Relaxed surfaces of Mn2TcTiO6 (Pc)

Miller indices refer to the conventional cell with roughly a = 5.5 Å, b = 5.2 Å, c = 7.6 Å, beta = 93.7°. A slab's termination, or an adsorbate's site, needn't be the most stable one. Unless it was free, the lattice is the bulk crystal's, which may come from another functional.

A (100) slab (16 Mn, 48 O, 8 Tc and 8 Ti atoms, net moment 1.4 μB), relaxed in r2SCAN+U with the first 32 atoms held:
80
Lattice="7.6102 0 0 0 10.4755 0 0 0 25.6443" pbc="T T F"
O 1.918 0.626 11.094
O 5.723 4.612 11.094
O 1.918 5.864 11.094
O 5.723 9.849 11.094
Tc 3.846 0.006 11.212
Tc 0.041 5.231 11.212
Tc 3.846 5.244 11.212
Tc 0.041 10.469 11.212
Mn 2.226 2.631 11.622
Mn 6.031 2.607 11.622
Mn 6.031 7.844 11.622
Mn 2.226 7.869 11.622
O 4.26 1.676 12.19
O 0.455 3.562 12.19
O 4.26 6.914 12.19
O 0.455 8.8 12.19
O 7.212 1.072 12.822
O 3.407 4.166 12.822
O 7.212 6.309 12.822
O 3.407 9.404 12.822
O 2.065 2.008 13.827
O 5.87 3.229 13.827
O 2.065 7.246 13.827
O 5.87 8.467 13.827
Ti 0.317 2.6 13.997
Ti 4.122 2.638 13.997
Ti 0.317 7.837 13.997
Ti 4.122 7.876 13.997
Mn 2.439 0 14.292
Mn 6.244 0 14.292
Mn 2.439 5.238 14.292
Mn 6.244 5.237 14.292
O 3.014 3.647 7.435
O 6.821 6.799 7.428
O 0.983 1.644 7.897
O 4.79 8.819 7.89
O 5.752 3.297 8.08
O 1.954 7.166 8.079
Ti 0.197 7.663 8.546
Ti 4.002 2.789 8.556
Mn 2.239 5.093 8.617
Mn 6.039 5.369 8.62
Ti 7.441 2.663 8.692
Ti 3.638 7.807 8.693
Mn 1.927 0.201 8.938
Mn 5.764 10.262 8.906
O 3.956 0.942 9.106
O 0.134 9.506 9.07
O 0.427 4.32 9.319
O 4.229 6.146 9.313
O 6.88 1.568 10.041
O 3.084 8.912 10.041
O 3.33 3.603 10.082
O 7.131 6.864 10.081
O 4.448 6.199 14.729
O 4.436 0.956 14.792
O 0.635 4.348 14.825
O 0.626 9.532 14.799
O 7.433 1.611 15.496
O 3.556 3.632 15.527
O 7.393 6.812 15.526
O 3.605 8.905 15.506
O 2.276 0.63 16.536
O 6.084 9.816 16.521
Tc 0.496 5.108 16.609
O 6.165 4.532 16.703
Tc 4.272 5.221 16.733
O 2.31 5.871 16.745
Tc 4.224 0.042 16.755
Tc 0.431 10.373 16.756
Mn 6.367 7.86 17.045
Mn 2.616 2.557 17.115
Mn 6.562 2.521 17.286
Mn 2.81 7.891 17.279
O 4.612 1.725 17.45
O 0.825 8.704 17.443
O 0.946 3.566 17.568
O 4.721 6.883 17.561
O 7.609 0.969 18.109
O 3.812 9.47 18.126

A (100) slab (8 Mn, 24 O, 4 Tc and 4 Ti atoms, net moment 2 μB), relaxed in r2SCAN+U with the first 16 atoms held:
40
Lattice="5.2378 0 0 0 7.6102 0 0 0 24.9884" pbc="T T F"
O 3.229 2.065 11.114
O 2.008 5.87 11.114
Ti 2.638 0.317 11.285
Ti 2.6 4.122 11.285
Mn 0 2.439 11.579
Mn 0 6.244 11.579
O 0.972 0.648 12.166
O 4.266 4.453 12.166
O 1.599 3.596 12.822
O 3.638 7.401 12.822
O 4.612 2.268 13.853
O 0.626 6.073 13.853
Tc 0.006 0.391 13.972
Tc 5.231 4.196 13.972
Mn 2.607 2.576 14.382
Mn 2.631 6.381 14.382
O 1.392 3.241 7.503
O 3.655 7.155 7.505
Tc 5.076 0.045 8.546
O 4.601 1.952 8.514
O 0.547 5.713 8.482
Tc 0.1 3.862 8.553
Mn 2.6 2.153 8.803
Mn 2.563 6.059 8.83
O 3.526 4.242 9.432
O 1.714 0.439 9.535
O 1.025 3.457 10.175
O 4.209 7.235 10.195
O 1.694 0.817 14.921
O 3.541 4.588 14.902
O 1.067 3.765 15.631
O 4.163 7.517 15.619
Ti 2.372 0.682 16.644
Ti 2.795 4.494 16.711
O 3.21 2.34 16.768
O 2.065 6.309 16.806
Mn 0.009 6.449 16.988
Mn 5.205 2.775 17.082
O 0.846 0.974 17.553
O 4.41 4.69 17.624

A (001) slab (8 Mn, 24 O, 4 Tc and 4 Ti atoms, net moment 1.5 μB), relaxed in r2SCAN+U with the first 16 atoms held:
40
Lattice="5.2378 0 0 0 5.4834 0 0 0 28.4077" pbc="T T F"
Ti 2.6 2.625 11.422
Tc 5.231 5.311 11.519
O 1.599 4.125 12.045
O 1.072 1.406 12.06
Mn 0 2.811 13.12
Mn 2.607 0.133 13.162
O 4.612 5.069 13.436
O 3.229 2.323 13.463
O 0.972 3.282 14.945
O 1.676 0.587 14.965
Ti 2.638 2.381 15.219
Tc 0.006 5.068 15.316
O 3.638 3.882 15.842
O 4.166 1.163 15.858
Mn 0 2.568 16.917
Mn 2.631 5.373 16.959
O 1.103 3.918 7.337
O 1.634 1.222 7.363
Tc 0.054 0.099 7.675
Ti 2.461 2.814 7.821
O 3.716 4.344 8.147
O 4.128 1.662 8.166
Mn 5.143 3.101 9.236
Mn 2.687 0.287 9.29
O 1.954 2.635 9.648
O 0.697 5.307 9.702
O 3.552 0.852 11.124
O 4.241 3.536 11.123
O 1.984 2.071 17.346
O 0.644 4.833 17.252
O 3.58 0.311 18.687
O 4.291 3.022 18.717
Ti 2.625 2.193 19.105
Tc 5.212 4.817 19.154
O 1.064 0.891 19.849
O 1.658 3.71 19.83
Mn 2.687 5.299 20.601
Mn 5.098 2.424 20.705
O 3.268 1.606 20.902
O 4.411 4.461 20.923

A (110) slab (12 Mn, 36 O, 6 Tc and 6 Ti atoms), relaxed in r2SCAN+U with the first 20 atoms held:
60
Lattice="7.583 0 0 -0.3516 7.602 0 0 0 24.5886" pbc="T T F"
O 4.263 0.407 11.134
O 3.22 3.309 11.134
O 0.277 4.221 11.188
O 6.85 7.129 11.188
Mn 2.208 1.47 11.43
Mn 2.033 5.271 11.43
Mn 6.037 1.51 11.485
Mn 5.879 5.311 11.467
O 1.702 7.048 12.538
O 0.468 1.763 12.56
O 5.723 3.267 12.55
O 4.098 5.537 12.55
Ti 0.102 3.497 13.104
Tc 3.845 3.595 13.08
Ti -0.1 7.296 13.132
Tc 3.66 7.396 13.089
O 5.898 0.321 13.424
O 1.878 4.106 13.445
O 7.032 5.525 13.441
O 3.409 1.696 13.455
O 6.704 3.516 7.422
O 0.463 0.773 7.508
O 3.787 4.505 7.524
O 2.722 7.438 7.547
Mn 6.049 1.635 7.695
Mn 5.656 5.258 7.682
Mn 2.017 5.514 7.701
Mn 2.179 1.482 7.898
O 4.029 1.915 8.627
O 0.183 5.689 8.639
O 5.348 7.194 8.587
O 1.725 3.24 8.651
Tc -0.139 3.73 9.239
Ti 3.722 3.703 9.228
Ti 3.569 7.422 9.311
Tc -0.266 7.558 9.281
O 6.982 1.845 9.696
O 5.493 4.258 9.688
O 3.057 5.687 9.69
O 1.928 0.446 9.756
O 0.652 0.283 14.855
O 4.385 4.053 14.943
O 7.198 3.109 14.978
O 3.229 6.842 14.957
Mn 6.173 1.198 15.295
Mn 2.363 1.372 15.325
Mn 2.091 5.1 15.31
Mn 6.085 5.274 15.298
O 4.359 1.56 16.354
O 2.117 3.14 16.391
O 0.374 5.333 16.449
O 5.676 6.97 16.517
Ti 4.151 3.443 16.669
Tc 0.152 3.325 16.824
Ti 3.709 7.044 16.752
Tc 0.074 7.249 17.077
O 3.55 5.272 17.16
O 0.018 1.519 17.339
O 5.847 3.729 17.269
O 2.021 7.575 17.279

A (11-2) slab (16 Mn, 48 O, 8 Tc and 8 Ti atoms, net moment 2 μB), relaxed in r2SCAN+U with the first 32 atoms held:
80
Lattice="7.583 0 0 -0.0043 10.4921 0 0 0 25.6903" pbc="T T F"
O 2.23 0.601 11.118
O 6.019 4.599 11.109
O 2.28 5.843 11.091
O 6.07 9.867 11.103
Tc 0.394 5.237 11.24
Tc 4.192 10.477 11.233
Ti 4.216 5.199 11.342
Ti 0.45 10.426 11.321
Mn 2.612 2.623 11.62
Mn 6.35 2.568 11.623
Mn 2.555 7.815 11.624
Mn 6.385 7.881 11.633
O 4.593 1.666 12.213
O 0.832 3.561 12.207
O 4.611 6.865 12.185
O 0.816 8.832 12.194
O 7.537 0.996 12.833
O 3.766 4.195 12.833
O 7.549 6.294 12.857
O 3.756 9.432 12.863
O 2.457 1.988 13.844
O 6.245 8.457 13.833
O 6.195 3.215 13.859
O 2.401 7.212 13.851
Tc 0.578 2.598 13.975
Tc 4.359 7.85 13.981
Ti 4.419 2.547 14.063
Ti 0.599 7.812 14.083
Mn 2.771 0.002 14.374
Mn 2.732 5.181 14.365
Mn 6.577 5.236 14.361
Mn 6.52 10.428 14.365
O 3.448 4.245 7.394
O 0.102 6.106 7.522
Mn 1.981 5.458 8.029
O 2.431 7.565 7.972
O 1.929 2.024 8.238
O 6.018 3.139 8.208
O 5.776 8.447 8.201
Tc 3.971 2.838 8.44
Tc 0.368 7.828 8.356
Ti 4.13 7.75 8.745
Ti 0.232 2.674 8.755
Mn 6.256 5.249 8.771
Mn 2.37 0.132 8.984
Mn 6.154 10.335 8.991
O 4.37 0.821 9.295
O 0.588 9.679 9.316
O 4.504 6.149 9.428
O 0.734 4.232 9.46
O 7.33 1.551 10.082
O 3.57 8.866 10.107
O 3.701 3.512 10.163
O 7.332 6.793 10.163
O 4.767 0.952 14.84
O 0.969 9.498 14.833
O 0.976 4.306 14.924
O 4.764 6.105 14.905
O 0.127 1.562 15.573
O 3.895 3.652 15.57
O 0.11 6.788 15.601
O 3.919 8.838 15.574
O 2.625 0.583 16.525
O 6.368 9.853 16.546
Ti 0.895 5.02 16.65
Tc 4.63 5.341 16.667
O 2.615 5.925 16.744
O 6.493 4.611 16.795
Tc 0.746 10.432 16.793
Ti 4.558 0.014 16.951
Mn 6.683 7.916 17.096
Mn 3.017 2.49 17.161
Mn 6.778 2.506 17.293
Mn 3.051 7.983 17.31
O 1.07 8.747 17.49
O 4.889 1.753 17.594
O 1.323 3.585 17.557
O 5.102 6.833 17.653
O 0.394 1.01 18.154
O 4.086 9.451 18.224
